Relaxed structures from a DFT study of a free-standing (100) film of 8 cation layers cut from tetragonal (P42/nmc) HfO2; indexed on a 3.6 × 3.6 × 5.2 Å cell, with 3 H2O taken up on each face per 37 Å² cell

They can include metastable forms, forms that only their symmetry keeps from distorting, and reference structures, such as a clean host or a free molecule. Many lattices were held, and may come from another functional. Learned potentials proposed many of the starting structures, and made any amorphous part.

A film (12 H, 16 Hf and 38 O atoms), relaxed in r2SCAN+rVV10:
66
Lattice="5.1571 0 0 0 7.1306 0 0 0 31.6" pbc="T T F"
H 4.102 3.941 7.025
O 5 4.301 7.049
H 2.736 7.054 7.002
H 1.315 3.462 7.199
H 2.242 2.151 7.492
O 2.19 3.156 7.565
O 2.47 0.502 7.722
H 5.045 4.807 7.884
H 4.428 2.039 8.608
O 4.042 2.314 9.443
O 1.022 5.305 9.389
O 3.52 5.323 9.521
Hf 2.194 6.968 9.644
O 1.396 1.742 9.825
Hf 2.268 3.608 9.761
Hf 4.813 5.352 11.084
O 3.526 0.174 11.187
Hf 5.061 1.796 11.322
O 3.49 3.539 11.415
O 0.892 3.709 11.375
O 0.912 6.979 11.394
O 1.432 1.808 12.984
O 4.112 5.49 13.03
Hf 2.531 0.013 13.146
O 4.017 1.742 13.164
Hf 2.491 3.562 13.221
O 1.587 5.348 13.362
O 1.035 0.087 14.845
Hf 5.149 5.379 14.834
Hf 5.104 1.8 14.895
O 3.618 3.643 14.891
O 3.62 7.101 14.932
O 1.029 3.523 14.958
O 1.531 5.434 16.642
Hf 2.613 0.026 16.704
O 4.097 1.855 16.667
O 4.099 5.313 16.708
O 1.525 1.739 16.754
Hf 2.567 3.577 16.765
O 0.97 3.609 18.236
O 3.698 0.084 18.436
Hf 0.068 5.395 18.38
Hf 0.027 1.813 18.454
O 1.127 0.018 18.616
O 3.603 3.464 18.57
O 1.642 1.978 20.204
O 1.663 5.247 20.223
O 4.222 5.417 20.184
Hf 2.651 0.03 20.277
O 4.185 1.651 20.414
Hf 2.899 3.604 20.514
O 1.158 0.083 21.773
Hf 0.287 5.348 21.838
Hf 0.36 1.988 21.956
O 4.191 3.633 22.078
O 1.532 3.651 22.21
O 3.669 6.641 22.156
H 3.281 6.914 22.991
H 2.667 4.149 23.717
O 0.086 1.324 23.878
O 0.364 5.8 24.034
H 0.312 6.805 24.108
H 1.239 5.495 24.401
H 4.977 1.901 24.598
O 2.711 4.656 24.552
H 3.609 5.015 24.577

A film (12 H, 16 Hf and 38 O atoms), relaxed in r2SCAN+rVV10:
66
Lattice="5.1571 0 0 0 7.1306 0 0 0 31.6" pbc="T T F"
H 2.003 6.701 7.021
H 2.528 2.77 7.086
H 4.14 4.688 7.109
O 4.736 5.465 7.063
H 4.094 6.195 7.19
O 2.577 0.079 7.604
O 2.68 3.555 7.622
H 0.478 5.378 8.378
H 4.327 1.785 8.525
O 1.02 5.369 9.238
O 3.864 1.746 9.369
Hf 2.381 0.02 9.614
Hf 2.389 3.575 9.607
O 1.306 1.8 9.71
O 3.507 5.355 9.716
Hf 4.917 5.359 11.135
O 3.638 0.197 11.301
Hf 5.116 1.792 11.316
O 3.635 3.373 11.293
O 1.036 3.759 11.303
O 1.054 6.955 11.316
O 1.469 1.803 12.908
O 4.102 5.357 12.997
Hf 2.549 0.003 13.124
Hf 2.573 3.565 13.126
O 4.044 1.777 13.197
O 1.588 5.335 13.336
O 1.059 0.085 14.814
Hf 0.017 5.341 14.835
Hf 5.136 1.798 14.895
O 1.077 3.494 14.923
O 3.637 3.663 14.879
O 3.653 7.034 14.896
O 4.096 1.83 16.634
O 1.528 5.417 16.597
Hf 2.63 0.001 16.665
O 1.531 1.713 16.745
Hf 2.577 3.556 16.729
O 4.101 5.294 16.709
O 0.973 3.594 18.201
O 3.702 0.075 18.412
Hf 0.032 1.793 18.437
Hf 0.076 5.376 18.371
O 3.605 3.424 18.55
O 1.134 7.122 18.599
O 1.629 1.96 20.176
O 1.656 5.219 20.202
O 4.214 5.396 20.161
Hf 2.65 0.007 20.251
O 4.177 1.623 20.402
Hf 2.897 3.578 20.49
O 1.157 0.061 21.749
Hf 0.284 5.324 21.819
Hf 0.358 1.965 21.937
O 4.191 3.611 22.053
O 3.665 6.607 22.137
O 1.532 3.625 22.193
H 3.287 6.894 22.972
H 2.655 4.118 23.7
O 0.079 1.297 23.857
O 0.367 5.774 24.013
H 0.314 6.778 24.089
H 1.241 5.466 24.381
O 2.707 4.619 24.538
H 4.974 1.874 24.579
H 3.603 4.981 24.555

A film (12 H, 16 Hf and 38 O atoms), relaxed in r2SCAN+rVV10:
66
Lattice="5.1571 0 0 0 7.1306 0 0 0 31.6" pbc="T T F"
H 2.768 4.027 7.008
H 4.179 6.637 6.986
O 4.891 5.996 7.153
H 0.589 6.47 7.176
H 2.317 1.036 7.321
O 2.336 0.123 7.647
O 2.619 3.364 7.685
H 4.372 5.508 8.595
H 4.414 1.795 8.68
O 3.912 1.7 9.497
O 3.855 5.397 9.455
Hf 2.342 3.576 9.637
O 1.342 1.801 9.733
O 1.311 5.337 9.652
Hf 2.322 7.124 9.688
Hf 5.073 1.791 11.342
O 3.547 3.561 11.304
Hf 5.012 5.343 11.252
O 3.531 0.018 11.36
O 0.927 3.599 11.434
O 0.926 7.104 11.408
O 1.478 1.792 13.106
O 4.083 5.334 13.111
Hf 2.513 0.002 13.184
O 4.048 1.803 13.154
Hf 2.538 3.573 13.171
O 1.516 5.347 13.212
O 1.007 0.024 14.887
Hf 5.131 1.802 14.901
O 3.588 3.592 14.929
Hf 5.137 5.341 14.878
O 3.609 7.11 14.927
O 1.028 3.555 14.953
Hf 2.618 0.021 16.717
O 1.531 1.736 16.728
O 4.114 1.818 16.688
O 4.114 5.311 16.718
O 1.556 5.413 16.694
Hf 2.57 3.558 16.779
O 0.963 3.583 18.258
Hf 0.084 5.384 18.399
O 3.695 0.058 18.457
Hf 0.019 1.797 18.468
O 1.13 0.02 18.621
O 3.598 3.452 18.58
O 1.658 1.962 20.232
O 1.666 5.239 20.228
O 4.23 5.399 20.201
Hf 2.655 0.019 20.293
O 4.197 1.641 20.423
Hf 2.904 3.594 20.528
O 1.158 0.067 21.788
Hf 0.29 5.335 21.853
Hf 0.368 1.977 21.97
O 4.194 3.617 22.096
O 1.536 3.647 22.221
O 3.671 6.633 22.169
H 3.271 6.892 23.003
H 2.684 4.146 23.733
O 0.105 1.314 23.894
O 0.365 5.791 24.05
H 0.316 6.796 24.121
H 1.24 5.487 24.417
H 4.994 1.89 24.614
O 2.721 4.656 24.565
H 3.62 5.013 24.598

A film (12 H, 16 Hf and 38 O atoms), relaxed in r2SCAN+rVV10:
66
Lattice="5.1571 0 0 0 7.1306 0 0 0 31.8" pbc="T T F"
H 2.047 4.205 7.021
O 5.108 5.396 7.062
H 4.593 6.228 7.123
H 4.407 4.721 7.15
H 3.159 1.106 7.262
O 2.716 3.764 7.554
O 3.497 0.396 7.818
H 4.817 2.262 8.44
H 0.833 5.574 8.452
O 4.62 2.709 9.27
O 1.402 5.652 9.275
Hf 2.806 3.76 9.552
Hf 2.834 0.028 9.677
O 1.922 1.856 9.739
O 3.933 5.409 9.863
O 4.296 0.447 11.034
Hf 0.399 2.029 11.125
O 1.505 3.966 11.158
Hf 0.141 5.556 11.371
O 1.593 7.097 11.474
O 4.054 3.431 11.577
O 3.892 5.644 12.917
O 1.178 2.221 13.014
Hf 2.698 3.651 13.126
O 1.3 5.24 13.281
Hf 2.494 0.055 13.356
O 3.613 1.715 13.617
O 0.787 0.223 14.467
Hf 0.028 2.038 14.939
O 3.845 3.824 14.939
Hf 5.149 5.453 14.871
O 1.268 3.651 15.22
O 3.343 6.584 15.196
O 3.89 1.738 16.574
O 0.785 5.953 16.672
O 1.309 1.548 16.762
Hf 2.565 3.366 16.842
Hf 2.588 7.043 17.008
O 3.383 5.115 17.431
O 0.779 3.657 17.967
Hf 0.01 1.758 18.436
Hf 0.004 5.425 18.568
O 3.866 0.11 18.683
O 3.368 2.83 18.812
O 1.29 7.081 18.842
O 0.851 2.186 20.231
O 1.315 4.958 20.31
O 3.896 5.164 20.263
Hf 2.55 6.788 20.498
Hf 2.607 3.321 20.664
O 3.381 1.368 21.138
O 0.831 7.052 21.713
Hf 0.053 5.094 22.002
Hf 0.014 1.803 22.122
O 3.955 3.492 22.202
O 1.293 3.416 22.439
O 3.338 6.124 22.438
H 3.266 6.762 23.157
H 2.304 3.8 23.916
O 4.925 1.028 24.014
O 0.299 5.577 24.125
H 0.207 6.569 24.253
H 1.153 5.221 24.52
H 3.322 4.671 24.666
H 4.672 1.55 24.779
O 2.46 4.25 24.778
